Relaxed surfaces of Bi2SiO5 (Cmc21)

Miller indices refer to the conventional cell with roughly a = 15.2 Å, b = 5.5 Å, c = 5.3 Å. A slab's termination, or an adsorbate's site, needn't be the most stable one. Unless it was free, the lattice is the bulk crystal's, which may come from another functional.

A (010) slab (12 Bi, 30 O and 6 Si atoms), relaxed in r2SCAN with the first 26 atoms held:
48
Lattice="5.3406 0 0 0 15.2303 0 0 0 23.5297" pbc="T T F"
Si 2.98 0 9.994
O 0.419 6.231 9.976
O 0.419 9 9.976
Bi 2.649 5.096 10.219
Bi 2.649 10.135 10.219
Bi 5.319 2.52 10.564
Bi 5.319 12.711 10.564
O 3.089 1.384 10.808
Si 0.31 7.615 10.79
O 3.089 13.846 10.808
O 4.232 7.615 11.641
O 1.449 3.79 11.69
O 1.449 11.44 11.69
O 4.119 3.79 11.84
O 4.119 11.44 11.84
O 1.562 7.615 11.889
O 0.419 1.384 12.722
Si 2.98 7.615 12.74
O 0.419 13.846 12.722
Bi 2.649 2.52 12.965
Bi 2.649 12.711 12.965
Bi 5.319 5.096 13.311
Bi 5.319 10.135 13.311
Si 0.31 0 13.536
O 3.089 6.231 13.554
O 3.089 9 13.554
O 0.358 1.405 7.297
O 0.358 13.826 7.297
Bi 0.199 3.524 7.451
Bi 0.199 11.706 7.451
Si 0.31 0 8.131
O 1.626 3.761 8.886
O 1.626 11.469 8.886
O 4.25 0 8.953
O 4.229 3.748 9.019
O 4.229 11.483 9.019
O 1.543 0 9.196
O 4.214 0 14.334
O 1.558 3.748 14.51
O 1.558 11.483 14.51
O 1.579 0 14.576
O 4.296 3.761 14.643
O 4.296 11.469 14.643
Si 2.981 0 15.399
Bi 2.869 3.524 16.079
Bi 2.869 11.706 16.079
O 3.029 1.405 16.232
O 3.029 13.826 16.232

A (010) slab (12 Bi, 30 O and 6 Si atoms), relaxed in r2SCAN with the first 30 atoms held:
48
Lattice="5.3406 0 0 0 15.2303 0 0 0 23.5297" pbc="T T F"
O 0.358 1.405 6.047
O 0.358 13.826 6.047
Bi 0.199 3.524 6.201
Bi 0.199 11.706 6.201
Si 0.31 0 6.881
O 1.626 3.761 7.636
O 1.626 11.469 7.636
O 4.25 0 7.703
O 4.229 3.748 7.769
O 4.229 11.483 7.769
O 1.543 0 7.946
Si 2.98 0 8.744
O 0.419 6.231 8.726
O 0.419 9 8.726
Bi 2.649 5.096 8.969
Bi 2.649 10.135 8.969
Bi 5.319 2.52 9.314
Bi 5.319 12.711 9.314
Si 0.31 7.615 9.54
O 3.089 1.384 9.558
O 3.089 13.846 9.558
O 1.449 3.79 10.44
O 4.232 7.615 10.391
O 1.449 11.44 10.44
O 4.119 3.79 10.59
O 1.562 7.615 10.639
O 4.119 11.44 10.59
O 0.419 1.384 11.472
Si 2.98 7.615 11.49
O 0.419 13.846 11.472
Bi 2.521 2.358 11.637
Bi 2.521 12.873 11.637
Bi 5.038 4.965 12.225
Bi 5.038 10.265 12.225
Si 0.286 0 12.32
O 3.144 6.221 12.288
O 3.144 9.009 12.288
O 4.222 0 13.141
O 1.462 3.521 13.212
O 1.462 11.709 13.212
O 1.604 0 13.292
O 4.209 3.819 13.757
O 4.209 11.411 13.757
Si 2.965 0 14.203
Bi 2.573 3.442 14.91
Bi 2.573 11.788 14.91
O 2.979 1.368 15.057
O 2.979 13.862 15.057

A (010) slab with H added as an adsorbate (12 Bi, 1 H, 30 O and 6 Si atoms, net moment 1 μB), relaxed in r2SCAN with the first 30 atoms held:
49
Lattice="5.3406 0 0 0 15.2303 0 0 0 23.5297" pbc="T T F"
O 0.358 1.405 6.047
O 0.358 13.826 6.047
Bi 0.199 3.524 6.201
Bi 0.199 11.706 6.201
Si 0.31 0 6.881
O 1.626 3.761 7.636
O 1.626 11.469 7.636
O 4.25 0 7.703
O 4.229 3.748 7.769
O 4.229 11.483 7.769
O 1.543 0 7.946
Si 2.98 0 8.744
O 0.419 6.231 8.726
O 0.419 9 8.726
Bi 2.649 5.096 8.969
Bi 2.649 10.135 8.969
Bi 5.319 2.52 9.314
Bi 5.319 12.711 9.314
Si 0.31 7.615 9.54
O 3.089 1.384 9.558
O 3.089 13.846 9.558
O 1.449 3.79 10.44
O 4.232 7.615 10.391
O 1.449 11.44 10.44
O 4.119 3.79 10.59
O 1.562 7.615 10.639
O 4.119 11.44 10.59
O 0.419 1.384 11.472
Si 2.98 7.615 11.49
O 0.419 13.846 11.472
Bi 2.536 12.867 11.61
Bi 2.636 2.469 11.785
Bi 5.286 4.969 12.044
Bi 5.105 10.194 12.168
Si 0.317 0.012 12.317
O 3.103 6.25 12.339
O 3.148 8.991 12.298
O 1.536 11.539 13.095
O 1.326 3.665 13.194
O 4.274 15.2 13.2
O 1.638 0.007 13.316
O 3.94 3.931 13.29
O 4.334 11.192 13.826
Bi 2.445 5.126 14.214
Si 2.998 15.001 14.192
Bi 2.589 11.489 14.823
O 2.956 13.554 14.88
O 3.115 0.972 15.29
H 2.309 1.171 15.769

A (010) slab with H added as an adsorbate (12 Bi, 1 H, 30 O and 6 Si atoms, net moment 1 μB), relaxed in r2SCAN with the first 30 atoms held:
49
Lattice="5.3406 0 0 0 15.2303 0 0 0 23.5297" pbc="T T F"
O 0.358 1.405 6.047
O 0.358 13.826 6.047
Bi 0.199 3.524 6.201
Bi 0.199 11.706 6.201
Si 0.31 0 6.881
O 1.626 3.761 7.636
O 1.626 11.469 7.636
O 4.25 0 7.703
O 4.229 3.748 7.769
O 4.229 11.483 7.769
O 1.543 0 7.946
Si 2.98 0 8.744
O 0.419 6.231 8.726
O 0.419 9 8.726
Bi 2.649 5.096 8.969
Bi 2.649 10.135 8.969
Bi 5.319 2.52 9.314
Bi 5.319 12.711 9.314
Si 0.31 7.615 9.54
O 3.089 1.384 9.558
O 3.089 13.846 9.558
O 1.449 3.79 10.44
O 4.232 7.615 10.391
O 1.449 11.44 10.44
O 4.119 3.79 10.59
O 1.562 7.615 10.639
O 4.119 11.44 10.59
O 0.419 1.384 11.472
Si 2.98 7.615 11.49
O 0.419 13.846 11.472
Bi 2.676 2.409 11.526
Bi 2.526 12.875 11.629
Bi 5.082 10.252 12.211
Si 0.291 0.008 12.316
O 3.109 6.195 12.315
O 3.17 8.942 12.361
H 2.323 5.764 12.675
Bi 5.196 4.448 12.913
O 4.197 15.213 13.1
O 1.493 11.629 13.163
O 1.573 0.009 13.343
O 1.897 3.708 13.451
O 4.253 11.357 13.767
Si 2.969 15.164 14.192
O 4.484 4.035 14.913
Bi 2.585 11.696 14.88
O 2.984 13.761 14.988
O 3.085 1.233 15.138
Bi 2.641 3.268 15.36

A (010) slab (12 Bi, 30 O and 6 Si atoms), relaxed in r2SCAN with the first 30 atoms held:
48
Lattice="5.3406 0 0 0 15.2303 0 0 0 23.5297" pbc="T T F"
O 0.358 1.405 6.047
O 0.358 13.826 6.047
Bi 0.199 3.524 6.201
Bi 0.199 11.706 6.201
Si 0.31 0 6.881
O 1.626 3.761 7.636
O 1.626 11.469 7.636
O 4.25 0 7.703
O 4.229 3.748 7.769
O 4.229 11.483 7.769
O 1.543 0 7.946
Si 2.98 0 8.744
O 0.419 6.231 8.726
O 0.419 9 8.726
Bi 2.649 5.096 8.969
Bi 2.649 10.135 8.969
Bi 5.319 2.52 9.314
Bi 5.319 12.711 9.314
Si 0.31 7.615 9.54
O 3.089 1.384 9.558
O 3.089 13.846 9.558
O 1.449 3.79 10.44
O 4.232 7.615 10.391
O 1.449 11.44 10.44
O 4.119 3.79 10.59
O 1.562 7.615 10.639
O 4.119 11.44 10.59
O 0.419 1.384 11.472
Si 2.98 7.615 11.49
O 0.419 13.846 11.472
Bi 2.502 12.92 11.64
Bi 0.109 5.005 11.792
Bi 2.632 2.299 11.879
O 3.176 8.984 12.303
Bi 5.042 10.386 12.296
Si 0.2 15.219 12.301
O 3.012 6.265 12.389
O 4.014 15.147 12.875
O 1.583 3.898 13.01
O 1.428 11.813 13.277
O 4.403 4.037 13.39
O 1.406 15.108 13.384
O 4.145 11.532 13.783
Si 2.873 0.169 14.097
Bi 2.843 4.993 14.159
O 2.932 1.718 14.39
Bi 2.56 12.063 14.965
O 3.038 14.129 15.105

A (010) slab (12 Bi, 30 O and 6 Si atoms), relaxed in HSE06+D4 with the first 30 atoms held:
48
Lattice="5.3406 0 0 0 15.2303 0 0 0 23.5297" pbc="T T F"
O 0.358 1.405 6.047
O 0.358 13.826 6.047
Bi 0.199 3.524 6.201
Bi 0.199 11.706 6.201
Si 0.31 0 6.881
O 1.626 3.761 7.636
O 1.626 11.469 7.636
O 4.25 0 7.703
O 4.229 3.748 7.769
O 4.229 11.483 7.769
O 1.543 0 7.946
Si 2.98 0 8.744
O 0.419 6.231 8.726
O 0.419 9 8.726
Bi 2.649 5.096 8.969
Bi 2.649 10.135 8.969
Bi 5.319 2.52 9.314
Bi 5.319 12.711 9.314
Si 0.31 7.615 9.54
O 3.089 1.384 9.558
O 3.089 13.846 9.558
O 1.449 3.79 10.44
O 4.232 7.615 10.391
O 1.449 11.44 10.44
O 4.119 3.79 10.59
O 1.562 7.615 10.639
O 4.119 11.44 10.59
O 0.419 1.384 11.472
Si 2.98 7.615 11.49
O 0.419 13.846 11.472
Bi 2.504 2.359 11.624
Bi 2.504 12.871 11.624
Bi 5.025 4.959 12.2
Bi 5.025 10.272 12.2
Si 0.284 0 12.309
O 3.152 6.221 12.276
O 3.152 9.009 12.276
O 4.215 0 13.115
O 1.454 3.502 13.199
O 1.454 11.728 13.199
O 1.604 0 13.271
O 4.184 3.801 13.694
O 4.184 11.429 13.694
Si 2.965 0 14.176
Bi 2.581 3.43 14.869
Bi 2.581 11.8 14.869
O 2.978 1.369 15.024
O 2.978 13.862 15.024

A (010) slab with H added as an adsorbate (12 Bi, 1 H, 30 O and 6 Si atoms, net moment 1 μB), relaxed in HSE06+D4 with the first 30 atoms held:
49
Lattice="5.3406 0 0 0 15.2303 0 0 0 23.5297" pbc="T T F"
O 0.358 1.405 6.047
O 0.358 13.826 6.047
Bi 0.199 3.524 6.201
Bi 0.199 11.706 6.201
Si 0.31 0 6.881
O 1.626 3.761 7.636
O 1.626 11.469 7.636
O 4.25 0 7.703
O 4.229 3.748 7.769
O 4.229 11.483 7.769
O 1.543 0 7.946
Si 2.98 0 8.744
O 0.419 6.231 8.726
O 0.419 9 8.726
Bi 2.649 5.096 8.969
Bi 2.649 10.135 8.969
Bi 5.319 2.52 9.314
Bi 5.319 12.711 9.314
Si 0.31 7.615 9.54
O 3.089 1.384 9.558
O 3.089 13.846 9.558
O 1.449 3.79 10.44
O 4.232 7.615 10.391
O 1.449 11.44 10.44
O 4.119 3.79 10.59
O 1.562 7.615 10.639
O 4.119 11.44 10.59
O 0.419 1.384 11.472
Si 2.98 7.615 11.49
O 0.419 13.846 11.472
Bi 2.518 12.865 11.596
Bi 2.623 2.473 11.767
Bi 5.274 4.953 12.03
Bi 5.094 10.202 12.144
Si 0.316 0.012 12.308
O 3.105 6.258 12.341
O 3.157 8.992 12.284
O 1.527 11.546 13.077
O 1.32 3.669 13.161
O 4.273 15.201 13.183
O 1.642 0.006 13.295
O 3.922 3.935 13.258
O 4.312 11.207 13.769
Bi 2.432 5.123 14.177
Si 2.999 15 14.17
Bi 2.591 11.497 14.782
O 2.951 13.552 14.851
O 3.114 0.967 15.271
H 2.317 1.141 15.771
